Relaxed surfaces of SrCaCoN2 (C2/m)

Miller indices refer to the conventional cell with roughly a = 11.8 Å, b = 4.9 Å, c = 7.7 Å, beta = 129.0°. A slab's termination, or an adsorbate's site, needn't be the most stable one. Unless it was free, the lattice is the bulk crystal's, which may come from another functional.

A (20-1) slab (8 Ca, 8 Co, 16 N and 8 Sr atoms), relaxed in r2SCAN:
40
Lattice="4.9898 0 0 0 12.1589 0 0 0 24.8758" pbc="T T F"
Sr 0 5.875 7.716
Sr 2.495 11.955 7.716
N 2.495 2.164 8.408
N 2.495 5.704 8.379
N 0 8.243 8.408
N 0 11.784 8.38
Ca 0 1.99 8.526
Ca 2.495 8.07 8.526
Co 2.495 3.939 8.809
Co 0 10.019 8.809
Co 2.495 5.802 10.352
Co 0 11.881 10.352
Ca 2.495 1.743 10.751
Ca 0 7.823 10.751
N 0 1.478 10.862
N 2.495 4.086 10.879
N 2.495 7.557 10.862
N 0 10.165 10.878
Sr 0 4.053 11.542
Sr 2.495 10.133 11.542
Sr 0 0.853 13.334
Sr 2.495 6.932 13.334
N 2.495 0.82 13.997
N 0 3.429 14.014
N 0 6.9 13.997
N 2.495 9.508 14.014
Ca 2.495 3.163 14.125
Ca 0 9.242 14.125
Co 0 5.184 14.524
Co 2.495 11.264 14.524
Co 2.495 0.967 16.066
Co 0 7.046 16.066
Ca 0 2.916 16.35
Ca 2.495 8.995 16.35
N 2.495 2.743 16.467
N 0 5.281 16.496
N 0 8.822 16.467
N 2.495 11.361 16.496
Sr 2.495 5.11 17.16
Sr 0 11.19 17.16

A (11-1) slab (12 Ca, 12 Co, 24 N and 12 Sr atoms), relaxed in r2SCAN:
60
Lattice="8.9573 0 0 0.41 9.2192 0 0 0 26.8211" pbc="T T F"
Ca 4.207 3.001 7.817
Ca 8.891 7.611 7.817
Sr 0.58 4.099 8.339
Sr 5.264 8.709 8.339
N 0.739 0.127 8.655
N 5.423 4.736 8.655
N 5.749 1.839 9.065
N 1.476 6.449 9.065
Co 1.956 1.237 9.304
Co 6.639 5.847 9.304
Co 6.503 3.488 9.418
Co 2.229 8.097 9.418
N 2.505 2.944 9.55
N 7.189 7.554 9.55
Sr 7.71 0.758 10.191
N 7.907 4.312 10.195
Sr 3.436 5.368 10.191
N 3.633 8.921 10.195
Ca 4.226 1.795 10.934
Ca 8.909 6.404 10.934
Ca 1.179 3.153 11.8
Ca 5.862 7.763 11.8
Sr 6.665 4.235 12.477
Sr 2.391 8.845 12.477
N 6.667 0.44 12.553
N 2.393 5.049 12.553
N 2.924 2.004 13.045
N 7.607 6.614 13.045
Co 7.92 1.43 13.404
Co 3.559 3.674 13.418
Co 3.647 6.04 13.404
Co 8.243 8.283 13.418
N 8.556 3.1 13.776
N 4.282 7.71 13.776
N 0.129 0.055 14.268
Sr 4.815 0.869 14.344
N 4.813 4.664 14.268
Sr 0.541 5.479 14.344
Ca 1.344 1.951 15.021
Ca 6.027 6.56 15.021
Ca 7.254 3.309 15.887
Ca 2.98 7.919 15.887
N 3.573 0.792 16.626
Sr 3.77 4.346 16.63
N 8.256 5.402 16.626
Sr 8.453 8.956 16.63
N 8.974 2.16 17.271
N 4.701 6.769 17.271
Co 4.977 1.616 17.403
Co 0.703 6.226 17.403
Co 0.566 3.867 17.517
Co 5.25 8.476 17.517
N 5.73 3.265 17.757
N 1.456 7.875 17.756
N 6.057 0.368 18.166
N 1.783 4.977 18.166
Sr 1.942 1.005 18.482
Sr 6.626 5.615 18.482
Ca 7.273 2.103 19.004
Ca 2.999 6.712 19.004

A (31-2) slab (16 Ca, 16 Co, 32 N and 16 Sr atoms), relaxed in r2SCAN with the first 32 atoms held:
80
Lattice="10.4909 0 0 4.3966 11.6446 0 0 0 27.0252" pbc="T T F"
N 8.643 4.535 11.743
Co 7.152 5.587 11.737
N 5.596 10.357 11.743
Co 14.596 11.409 11.737
Sr 10.79 2.986 11.794
Sr 7.742 8.808 11.794
Sr 4.474 3.209 12.431
Sr 11.918 9.031 12.431
Co 8.111 0.608 12.488
N 6.621 1.66 12.482
Co 5.064 6.431 12.488
N 3.574 7.482 12.482
Ca 2.48 0.207 13.3
N 5.997 5.111 13.291
Ca 9.924 6.029 13.3
N 13.441 10.933 13.291
Ca 7.713 3.546 13.725
N 11.64 4.464 13.734
Ca 4.666 9.368 13.725
N 8.593 10.287 13.734
N 3.573 2.093 14.543
Co 2.082 3.144 14.537
N 11.016 7.915 14.543
Co 9.526 8.967 14.537
Sr 5.719 0.544 14.594
Sr 2.672 6.366 14.594
Sr 9.895 0.767 15.231
Sr 6.848 6.589 15.231
Co 10.485 3.989 15.288
N 8.994 5.04 15.282
Co 7.438 9.811 15.288
N 5.947 10.863 15.282
Ca 2.23 5.166 7.88
Ca 9.674 10.989 7.88
N 3.909 3.664 8.481
N 11.353 9.487 8.481
Sr 5.421 5.658 8.874
Sr 12.865 11.481 8.873
N 6.228 1.129 9.035
N 3.181 6.951 9.035
Co 4.804 2.229 9.083
Co 12.248 8.051 9.084
Sr 9.586 5.643 9.642
Sr 6.539 11.465 9.642
Co 2.743 3.135 9.766
N 11.787 4.222 9.809
Co 10.186 8.958 9.766
N 8.74 10.044 9.809
Ca 7.524 2.654 10.497
Ca 4.476 8.477 10.497
N 3.447 1.7 10.611
N 10.891 7.522 10.611
Ca 5.333 0.191 11.048
N 9.206 1.047 10.953
Ca 2.285 6.013 11.049
N 6.159 6.869 10.953
Ca 4.861 3.562 15.977
Ca 12.304 9.384 15.977
N 11.478 2.706 16.072
N 8.431 8.529 16.072
N 6.746 2.053 16.414
N 3.699 7.875 16.414
Ca 2.67 1.098 16.528
Ca 10.113 6.921 16.528
N 5.85 5.353 17.216
N 13.294 11.176 17.216
Co 7.451 0.618 17.259
Co 4.404 6.44 17.259
Sr 8.051 3.932 17.383
Sr 5.004 9.755 17.383
Co 5.389 1.524 17.942
Co 12.833 7.346 17.942
N 3.966 2.624 17.99
N 11.409 8.447 17.99
Sr 1.725 3.917 18.152
Sr 9.169 9.739 18.152
N 6.284 0.088 18.544
N 3.237 5.911 18.544
Ca 4.916 4.409 19.146
Ca 12.36 10.231 19.146
